Relaxed point defects in Cs2Ba4CuZn4Si25Ge4 (I-4)

Each is one defect in a periodic cell, named by the atoms that it adds and removes. Nearby atoms may have rearranged, and its site needn't be the most stable one. Unless it was free, the lattice is the bulk crystal's, which may come from another functional.

One Cs vacancy (Ba8Cs3Cu2Ge8Si50Zn8), relaxed in r2SCAN:
79
Lattice="-10.6928 0 0 -10.6928 -10.6928 0 -21.3856 0 15.1704" pbc="T T T"
Cs -16.039 -5.346 0.033
Si -10.693 0 0.005
Si -16.056 -9.457 0.089
Si -5.33 -1.236 0.089
Zn -8.691 -7.416 0.841
Zn -12.694 -3.276 0.841
Si -12.67 -7.425 0.898
Si -8.716 -3.267 0.898
Si -10.704 -8.7 1.418
Si -10.682 -1.992 1.418
Ba -18.65 -10.673 1.882
Ba -2.736 -0.02 1.882
Si -16.028 -8.716 2.416
Si -16.051 -1.977 2.416
Ge -18.069 -7.413 2.909
Si -14.026 -7.416 2.881
Ge -14.009 -3.28 2.909
Si -7.359 -3.277 2.881
Si -21.385 -9.466 3.688
Si -10.693 -1.227 3.688
Cu -5.346 0 3.793
Si -17.266 -5.346 3.898
Si -14.813 -5.347 3.898
Ge -23.452 -8.663 4.677
Si -19.316 -8.68 4.704
Si -12.762 -2.013 4.704
Ge -8.626 -2.03 4.677
Si -18.016 -10.681 5.17
Si -14.062 -0.011 5.17
Ba -26.712 -8.082 5.704
Ba -16.059 -2.611 5.704
Si -18.032 -5.357 6.167
Si -14.047 -5.336 6.167
Zn -23.456 -7.348 6.744
Si -19.307 -7.324 6.687
Si -23.465 -3.369 6.687
Zn -19.316 -3.345 6.744
Si -25.496 -10.676 7.496
Si -17.275 -0.016 7.496
Si -16.039 -5.346 7.58
Cs -10.693 0 7.553
Si -21.368 -6.58 7.669
Si -21.403 -4.112 7.669
Zn -28.74 -8.615 8.415
Zn -14.031 -2.078 8.415
Si -24.754 -8.612 8.481
Si -18.018 -2.08 8.481
Si -26.721 -7.337 9.001
Si -16.05 -3.356 9.001
Ba -18.775 -5.362 9.452
Ba -23.996 -5.331 9.452
Si -32.085 -7.314 10.001
Si -21.379 -3.378 10.001
Ge -30.053 -8.622 10.493
Si -23.389 -8.619 10.461
Ge -23.411 -2.071 10.493
Si -19.383 -2.074 10.461
Si -26.732 -6.57 11.272
Si -26.732 -4.123 11.272
Cu -21.386 -5.346 11.378
Cs -16.039 0 11.378
Si -22.609 0 11.484
Si -20.162 0 11.484
Ge -24.661 -7.372 12.263
Si -28.806 -7.349 12.295
Ge -28.803 -3.321 12.263
Si -24.658 -3.343 12.295
Si -30.11 -5.353 12.755
Si -23.354 -5.34 12.755
Ba -32.094 -7.957 13.303
Ba -32.063 -2.736 13.303
Si -30.088 -10.682 13.755
Si -23.376 -0.011 13.755
Si -39.505 -8.714 14.275
Zn -35.347 -8.685 14.34
Zn -28.81 -2.008 14.34
Si -24.652 -1.978 14.275
Si -33.312 -5.364 15.086
Si -30.844 -5.329 15.086

One Ba vacancy (Ba7Cs4Cu2Ge8Si50Zn8), relaxed in r2SCAN:
79
Lattice="-10.6928 0 0 -10.6928 -10.6928 0 -21.3856 0 15.1704" pbc="T T T"
Si -16.061 -9.459 0.081
Si -5.321 -1.246 0.081
Zn -8.698 -7.405 0.821
Zn -12.679 -3.269 0.799
Si -12.658 -7.426 0.887
Si -8.725 -3.258 0.875
Si -10.704 -8.733 1.396
Si -10.681 -2.007 1.391
Ba -18.657 -10.692 1.851
Ba -2.718 -0.029 1.857
Si -16.032 -8.728 2.41
Si -16.046 -1.979 2.412
Ge -18.068 -7.416 2.902
Si -14.03 -7.423 2.867
Ge -14.007 -3.281 2.903
Si -7.358 -3.285 2.867
Si -21.381 -9.473 3.677
Si -10.689 -1.229 3.67
Cs -10.696 -5.343 3.768
Cu -5.344 -0.004 3.785
Si -17.262 -5.347 3.902
Si -14.812 -5.348 3.9
Ge -23.451 -8.668 4.674
Si -19.313 -8.689 4.706
Si -12.76 -2.006 4.709
Ge -8.624 -2.029 4.676
Si -18.006 -10.687 5.162
Si -14.069 -0.009 5.162
Ba -26.711 -8.083 5.709
Ba -16.059 -2.614 5.713
Si -18.027 -5.36 6.175
Si -14.045 -5.335 6.173
Si -19.306 -7.325 6.695
Si -23.459 -3.369 6.695
Zn -23.452 -7.352 6.756
Zn -19.312 -3.342 6.762
Si -25.49 -10.676 7.495
Si -17.273 -0.018 7.495
Si -26.728 -5.347 7.588
Cs -21.384 -0.014 7.593
Si -21.365 -6.57 7.688
Si -21.403 -4.099 7.713
Zn -28.741 -8.619 8.427
Zn -14.026 -2.069 8.432
Si -24.748 -8.611 8.487
Si -18.016 -2.077 8.497
Si -26.72 -7.336 9.005
Si -26.739 -3.358 9.007
Ba -18.766 -5.359 9.482
Ba -23.999 -5.322 9.484
Si -32.084 -7.328 10.012
Si -21.373 -3.366 10.068
Si -34.085 -8.638 10.477
Ge -30.052 -8.638 10.506
Ge -23.403 -2.08 10.509
Si -19.376 -2.081 10.491
Si -26.732 -6.571 11.278
Si -26.723 -4.116 11.286
Cu -32.076 -5.332 11.403
Cs -26.73 -0.01 11.391
Si -22.593 -0.028 11.496
Si -20.167 -0.024 11.497
Ge -24.655 -7.363 12.265
Si -28.816 -7.338 12.296
Ge -28.815 -3.311 12.261
Si -24.632 -3.336 12.294
Si -30.126 -5.307 12.752
Si -23.338 -5.311 12.76
Ba -32.092 -7.977 13.298
Si -23.357 -0.041 13.75
Si -19.407 -0.025 13.746
Si -39.519 -8.731 14.256
Zn -35.34 -8.711 14.319
Zn -28.824 -2.017 14.326
Si -24.636 -1.987 14.272
Si -30.865 -5.29 15.043
Si -33.304 -5.351 15.056
Si -32.073 -0.062 15.138
Cs -26.733 -5.334 15.157

One Cu vacancy (Ba8Cs4CuGe8Si50Zn8, net moment 1.5 μB), relaxed in r2SCAN:
79
Lattice="-10.6928 0 0 -10.6928 -10.6928 0 -21.3856 0 15.1704" pbc="T T T"
Si -16.056 -9.455 0.088
Cs -16.039 -5.346 0.128
Si -5.329 -1.238 0.088
Zn -8.693 -7.44 0.842
Zn -12.692 -3.253 0.842
Si -12.674 -7.447 0.9
Si -8.712 -3.246 0.9
Si -10.707 -8.714 1.403
Si -10.679 -1.979 1.403
Ba -18.643 -10.676 1.879
Ba -2.743 -0.017 1.879
Si -16.031 -8.736 2.42
Si -16.048 -1.957 2.42
Ge -18.058 -7.42 2.908
Si -14.043 -7.425 2.88
Ge -14.02 -3.273 2.908
Si -7.342 -3.267 2.88
Si -21.384 -9.469 3.682
Si -10.694 -1.224 3.682
Cs -10.693 -5.346 3.793
Cu -5.346 0 3.793
Si -17.263 -5.345 3.903
Si -14.816 -5.348 3.903
Ge -23.459 -8.674 4.677
Si -19.307 -8.697 4.705
Si -12.772 -1.996 4.705
Ge -8.619 -2.019 4.677
Si -17.996 -10.684 5.166
Si -14.082 -0.009 5.166
Ba -26.715 -8.089 5.706
Ba -16.056 -2.604 5.706
Si -18.018 -5.36 6.182
Si -14.06 -5.333 6.182
Zn -23.479 -7.346 6.743
Si -19.285 -7.327 6.685
Si -12.794 -3.366 6.685
Zn -19.292 -3.347 6.743
Si -25.494 -10.676 7.498
Si -17.277 -0.017 7.498
Cs -10.693 0 7.457
Si -21.368 -6.594 7.6
Si -26.732 -5.346 7.603
Si -21.403 -4.099 7.6
Zn -28.722 -8.61 8.412
Zn -14.049 -2.083 8.412
Si -24.759 -8.6 8.468
Si -18.012 -2.093 8.468
Si -26.718 -7.317 8.998
Si -26.746 -3.376 8.998
Ba -18.917 -5.367 9.559
Ba -23.854 -5.326 9.559
Si -21.388 -7.606 9.761
Si -21.383 -3.087 9.761
Si -23.392 -8.666 10.429
Si -19.379 -2.027 10.429
Ge -30.023 -8.651 10.488
Ge -23.441 -2.042 10.488
Si -26.729 -6.566 11.254
Si -26.734 -4.127 11.254
Cs -16.039 0 11.378
Si -30.859 -10.69 11.501
Si -22.605 -0.003 11.501
Ge -35.383 -7.402 12.267
Si -28.759 -7.353 12.327
Ge -28.774 -3.291 12.267
Si -24.705 -3.34 12.327
Si -34.338 -5.344 12.995
Si -29.819 -5.349 12.995
Ba -32.099 -7.815 13.196
Ba -32.058 -2.878 13.196
Si -30.108 -10.679 13.758
Si -23.356 -0.014 13.758
Si -39.517 -8.72 14.288
Zn -35.342 -8.703 14.343
Zn -28.815 -1.99 14.343
Si -24.639 -1.973 14.288
Si -33.326 -5.364 15.155
Si -30.831 -5.329 15.155
Si -21.386 0 15.152

One Zn vacancy (Ba8Cs4Cu2Ge8Si50Zn7, net moment 0.1 μB), relaxed in r2SCAN:
79
Lattice="-10.6928 0 0 -10.6928 -10.6928 0 -21.3856 0 15.1704" pbc="T T T"
Si -10.703 -10.678 0.019
Cs -16.042 -5.345 0.018
Si -16.026 -9.498 0.079
Si -5.326 -1.263 0.091
Zn -12.694 -3.263 0.842
Si -12.663 -7.432 0.911
Si -8.726 -3.256 0.909
Si -10.701 -8.69 1.425
Si -10.68 -1.976 1.43
Ba -18.664 -10.594 1.863
Ba -2.761 -0.014 1.888
Si -16.07 -8.682 2.409
Si -5.367 -1.951 2.418
Ge -18.151 -7.381 2.824
Si -14.05 -7.403 2.872
Ge -14.021 -3.258 2.912
Si -7.339 -3.265 2.876
Si -21.399 -9.457 3.683
Si -10.699 -1.209 3.696
Cu -16.058 -10.671 3.778
Cs -21.379 -5.346 3.799
Si -17.273 -5.363 3.89
Si -14.822 -5.335 3.899
Ge -23.472 -8.651 4.677
Si -19.323 -8.677 4.704
Si -12.776 -1.986 4.713
Ge -8.622 -2.013 4.672
Si -24.787 -10.683 5.163
Si -18.013 -10.668 5.165
Ba -26.716 -8.079 5.726
Ba -16.066 -2.592 5.706
Si -18.034 -5.355 6.168
Si -14.05 -5.322 6.171
Si -19.305 -7.329 6.699
Si -23.468 -3.352 6.697
Zn -19.317 -3.335 6.746
Zn -23.46 -7.338 6.751
Si -25.493 -10.672 7.497
Si -17.273 -0.01 7.497
Cs -21.392 -10.684 7.571
Si -16.039 -5.338 7.583
Si -21.371 -6.578 7.681
Si -21.398 -4.109 7.674
Zn -28.733 -8.618 8.418
Zn -14.029 -2.07 8.413
Si -24.74 -8.602 8.472
Si -18.025 -2.082 8.465
Si -26.713 -7.333 8.999
Si -16.049 -3.351 8.994
Ba -18.775 -5.367 9.456
Ba -23.98 -5.323 9.466
Si -32.085 -7.304 10.02
Si -21.365 -3.402 10.016
Ge -30.062 -8.629 10.483
Si -23.384 -8.609 10.465
Ge -23.399 -2.08 10.486
Si -19.374 -2.087 10.459
Cs -15.967 -0.058 11.245
Si -26.719 -6.564 11.27
Si -26.723 -4.122 11.266
Cu -32.068 -5.355 11.41
Si -33.308 -10.687 11.476
Si -20.175 -0.013 11.46
Ge -35.345 -7.366 12.269
Si -28.794 -7.376 12.268
Si -24.649 -3.354 12.293
Ge -28.793 -3.33 12.263
Si -30.103 -5.361 12.793
Si -23.345 -5.345 12.767
Ba -32.024 -7.943 13.349
Ba -32.094 -2.704 13.268
Si -19.419 -0.049 13.723
Si -23.378 -0.005 13.751
Si -39.318 -8.954 14.007
Zn -35.329 -8.681 14.331
Zn -28.801 -2.027 14.335
Si -24.642 -1.989 14.276
Si -33.321 -5.363 15.09
Si -30.859 -5.294 15.1

One Ge vacancy (Ba8Cs4Cu2Ge7Si50Zn8, net moment 0.6 μB), relaxed in r2SCAN:
79
Lattice="-10.6928 0 0 -10.6928 -10.6928 0 -21.3856 0 15.1704" pbc="T T T"
Si -16.035 -9.478 0.086
Cs -15.901 -5.241 0.132
Si -5.322 -1.252 0.081
Zn -8.694 -7.425 0.84
Zn -12.691 -3.265 0.835
Si -12.672 -7.436 0.885
Si -8.707 -3.249 0.886
Si -10.711 -8.714 1.402
Si -10.68 -1.98 1.4
Ba -18.645 -10.676 1.859
Ba -2.749 -0.031 1.871
Si -16.031 -8.745 2.41
Si -16.05 -1.964 2.415
Ge -18.068 -7.433 2.907
Si -14.042 -7.43 2.871
Ge -14.019 -3.276 2.91
Si -7.346 -3.274 2.872
Si -21.397 -9.481 3.679
Si -10.702 -1.231 3.681
Cs -10.717 -5.347 3.804
Cu -5.358 -0.013 3.792
Si -17.277 -5.362 3.901
Si -14.826 -5.355 3.902
Ge -23.471 -8.689 4.678
Si -19.324 -8.71 4.705
Si -12.783 -2.008 4.712
Ge -8.629 -2.032 4.675
Si -14.099 -0.024 5.175
Si -7.309 0 5.17
Ba -26.695 -8.103 5.667
Ba -16.08 -2.618 5.707
Si -18.06 -5.383 6.173
Si -14.08 -5.347 6.18
Si -19.38 -7.331 6.672
Si -23.495 -3.371 6.694
Zn -19.335 -3.366 6.739
Zn -23.509 -7.371 6.753
Si -17.307 -0.064 7.509
Si -14.838 -0.001 7.512
Si -26.772 -5.378 7.6
Cs -10.722 -0.029 7.584
Si -21.427 -6.592 7.659
Si -21.422 -4.129 7.652
Zn -28.744 -8.619 8.297
Zn -14.053 -2.089 8.421
Si -24.799 -8.621 8.485
Si -18.064 -2.128 8.466
Si -16.078 -3.368 8.985
Si -26.761 -7.354 9.06
Ba -29.49 -5.44 9.487
Ba -24.018 -5.319 9.45
Si -21.413 -7.334 9.967
Si -21.364 -3.415 9.982
Si -23.397 -8.631 10.435
Si -19.413 -2.053 10.449
Ge -23.4 -2.1 10.483
Si -26.678 -6.515 11.314
Si -26.717 -4.089 11.257
Si -30.85 -10.62 11.352
Cs -26.774 -10.644 11.379
Cu -32.042 -5.388 11.37
Si -22.592 -0.015 11.458
Ge -28.789 -3.257 12.227
Ge -35.306 -7.369 12.263
Si -24.636 -3.353 12.292
Si -28.51 -7.018 12.718
Si -34.007 -5.345 12.776
Si -30.02 -5.296 12.851
Ba -32.023 -7.968 13.228
Ba -32.045 -2.725 13.266
Si -30.1 -10.662 13.652
Si -23.371 -0.017 13.732
Si -39.477 -8.718 14.296
Zn -35.333 -8.695 14.331
Zn -28.8 -1.979 14.317
Si -24.634 -1.991 14.27
Si -32.072 -10.686 15.139
Si -33.315 -5.361 15.095
Si -30.868 -5.323 15.134

One Si vacancy (Ba8Cs4Cu2Ge8Si49Zn8, net moment 1 μB), relaxed in r2SCAN:
79
Lattice="-10.6928 0 0 -10.6928 -10.6928 0 -21.3856 0 15.1704" pbc="T T T"
Si -10.698 -10.687 0.001
Cs -5.366 -5.345 0.001
Si -16.065 -9.475 0.08
Si -5.335 -1.251 0.078
Zn -8.698 -7.427 0.834
Zn -12.697 -3.28 0.834
Si -12.678 -7.436 0.892
Si -8.709 -3.262 0.885
Si -10.712 -8.707 1.409
Si -10.68 -1.991 1.416
Ba -18.64 -10.685 1.868
Ba -2.752 -0.039 1.88
Si -16.029 -8.739 2.412
Si -16.051 -1.969 2.408
Ge -18.056 -7.421 2.899
Si -14.036 -7.43 2.88
Ge -14.021 -3.282 2.904
Si -7.342 -3.277 2.864
Cs -10.691 -5.31 3.648
Si -21.39 -9.474 3.687
Si -10.696 -1.227 3.688
Cu -5.352 -0.008 3.789
Si -14.804 -5.357 3.906
Si -17.25 -5.348 3.891
Ge -23.468 -8.694 4.684
Si -19.304 -8.701 4.691
Si -12.78 -2.005 4.704
Ge -8.612 -2.018 4.66
Si -17.998 -10.684 5.167
Si -14.094 -0.02 5.167
Ba -26.724 -8.096 5.718
Ba -16.06 -2.606 5.706
Si -24.747 -5.348 6.191
Si -17.999 -5.339 6.165
Si -19.305 -7.285 6.631
Zn -19.271 -3.315 6.735
Si -12.81 -3.346 6.695
Zn -23.471 -7.383 6.761
Si -21.38 -6.397 7.272
Si -17.298 -0.009 7.508
Si -14.826 -0.004 7.496
Cs -32.077 -10.651 7.619
Si -26.728 -5.347 7.605
Si -21.391 -4.015 7.593
Zn -14.058 -2.09 8.43
Si -24.789 -8.653 8.539
Zn -28.804 -8.616 8.455
Si -18.023 -2.087 8.481
Si -26.745 -7.322 9.006
Si -26.757 -3.377 9.007
Ba -23.853 -5.456 9.463
Ba -18.891 -5.432 9.462
Si -21.377 -3.348 9.943
Ge -30.19 -8.525 10.51
Ge -23.424 -2.102 10.485
Si -19.393 -2.07 10.452
Si -34.319 -8.744 10.581
Si -26.757 -6.55 11.27
Si -26.742 -4.127 11.263
Cs -16.129 -0.041 11.392
Si -30.848 -10.666 11.466
Cu -32.068 -5.134 11.527
Si -22.624 -0.037 11.496
Si -28.812 -7.377 12.283
Ge -24.723 -7.363 12.308
Si -24.668 -3.363 12.293
Ge -28.81 -3.326 12.257
Si -30.063 -5.37 12.791
Si -23.391 -5.343 12.789
Ba -32.133 -7.94 13.205
Ba -32.047 -2.711 13.311
Si -30.104 -10.671 13.749
Si -23.38 -0.032 13.765
Si -39.522 -8.71 14.287
Zn -28.815 -2.001 14.324
Si -24.653 -2.004 14.279
Zn -35.354 -8.709 14.362
Si -33.315 -5.37 15.087
Si -30.84 -5.338 15.085
